Relaxed structures: Sr2Zr3O8

In Sr2Zr3O8, a fraction x of the Sr atoms was replaced by Pb. Every composition used one cell of 13 atoms with 2 of these sites, and the atoms and the lattice relaxed.

Sr2Zr3O8 (C2/m), relaxed in vdW-DF3-opt1 (Quantum ESPRESSO):
{"group": "C2/m", "cell": {"a": 11.771, "b": 6.561, "c": 5.477, "beta": 110.97}, "sites": [["O", "4i", 0.0976, 0, 0.4089], ["O", "4i", 0.104, 0.5, 0.4539], ["O", "8j", 0.1047, 0.2166, 0.8927], ["Sr", "4i", 0.22, 0.5, 0.1576], ["Zr", "2a", 0, 0, 0], ["Zr", "4h", 0, 0.2629, 0.5]]}

Sr2Zr3O8 (C2/m), relaxed in LC-ωPBE (our DFT code):
{"group": "C2/m", "cell": {"a": 11.858, "b": 6.553, "c": 5.479, "beta": 110.82}, "sites": [["O", "4i", 0.0956, 0, 0.4071], ["O", "4i", 0.102, 0.5, 0.4533], ["O", "8j", 0.1028, 0.2161, 0.8905], ["Sr", "4i", 0.2198, 0.5, 0.1581], ["Zr", "2a", 0, 0, 0], ["Zr", "4h", 0, 0.2628, 0.5]]}

SrPbZr3O8 (Cm), relaxed in PBEsol (our DFT code):
{"group": "Cm", "cell": {"a": 11.917, "b": 6.509, "c": 5.496, "beta": 110.63}, "sites": [["O", "2a", 0.0921, 0, 0.4001], ["O", "2a", 0.1028, 0.5, 0.4499], ["O", "2a", 0.3988, 0, 0.5474], ["O", "2a", 0.4041, 0.5, 0.591], ["O", "4b", 0.0979, 0.2234, 0.8937], ["O", "4b", 0.3943, 0.2819, 0.1086], ["Pb", "2a", 0.2918, 0, 0.8478], ["Sr", "2a", 0.2214, 0.5, 0.1608], ["Zr", "2a", 0.4989, 0.5, 0.9946], ["Zr", "4b", 0.0029, 0.2612, 0.5019]]}

SrPbZr3O8 (Cm), relaxed in r2SCAN (our DFT code):
{"group": "Cm", "cell": {"a": 12.035, "b": 6.535, "c": 5.525, "beta": 110.68}, "sites": [["O", "2a", 0.0907, 0, 0.3989], ["O", "2a", 0.1024, 0.5, 0.4513], ["O", "2a", 0.3993, 0, 0.5472], ["O", "2a", 0.4045, 0.5, 0.5909], ["O", "4b", 0.096, 0.224, 0.8931], ["O", "4b", 0.395, 0.2807, 0.1084], ["Pb", "2a", 0.295, 0, 0.8484], ["Sr", "2a", 0.2212, 0.5, 0.1612], ["Zr", "2a", 0.4988, 0.5, 0.9944], ["Zr", "4b", 0.0031, 0.2611, 0.5023]]}

SrPbZr3O8 (Cm), relaxed in vdW-DF3-opt1 (Quantum ESPRESSO):
{"group": "Cm", "cell": {"a": 11.911, "b": 6.527, "c": 5.508, "beta": 110.73}, "sites": [["O", "2a", 0.093, 0, 0.4011], ["O", "2a", 0.1039, 0.5, 0.452], ["O", "2a", 0.3977, 0, 0.5449], ["O", "2a", 0.4036, 0.5, 0.5906], ["O", "4b", 0.0983, 0.2235, 0.8941], ["O", "4b", 0.3943, 0.282, 0.1084], ["Pb", "2a", 0.2909, 0, 0.8467], ["Sr", "2a", 0.2214, 0.5, 0.1611], ["Zr", "2a", 0.4989, 0.5, 0.9949], ["Zr", "4b", 0.0028, 0.2614, 0.5019]]}

SrPbZr3O8 (Cm), relaxed in LC-ωPBE (our DFT code):
{"group": "Cm", "cell": {"a": 12.078, "b": 6.499, "c": 5.509, "beta": 110.54}, "sites": [["O", "2a", 0.0886, 0, 0.3968], ["O", "2a", 0.1011, 0.5, 0.4507], ["O", "2a", 0.4007, 0, 0.5498], ["O", "2a", 0.4054, 0.5, 0.5909], ["O", "4b", 0.094, 0.2245, 0.892], ["O", "4b", 0.3959, 0.2792, 0.1084], ["Pb", "2a", 0.2986, 0, 0.8505], ["Sr", "2a", 0.2208, 0.5, 0.1608], ["Zr", "2a", 0.4988, 0.5, 0.9944], ["Zr", "4b", 0.0031, 0.2606, 0.5027]]}

Pb2Zr3O8 (C2/m), relaxed in vdW-DF3-opt1 (Quantum ESPRESSO):
{"group": "C2/m", "cell": {"a": 12.082, "b": 6.491, "c": 5.538, "beta": 110.44}, "sites": [["O", "4i", 0.0912, 0, 0.4011], ["O", "4i", 0.1017, 0.5, 0.452], ["O", "8j", 0.0989, 0.2258, 0.8935], ["Pb", "4i", 0.2086, 0.5, 0.1549], ["Zr", "2a", 0, 0, 0], ["Zr", "4h", 0, 0.2596, 0.5]]}

Pb2Zr3O8 (C2/m), relaxed in LC-ωPBE (our DFT code):
{"group": "C2/m", "cell": {"a": 12.805, "b": 6.421, "c": 5.53, "beta": 110.07}, "sites": [["O", "4i", 0.0829, 0, 0.3967], ["O", "4i", 0.0946, 0.5, 0.4428], ["O", "8j", 0.09, 0.2349, 0.8948], ["Pb", "4i", 0.1894, 0.5, 0.146], ["Zr", "2a", 0, 0, 0], ["Zr", "4h", 0, 0.2573, 0.5]]}
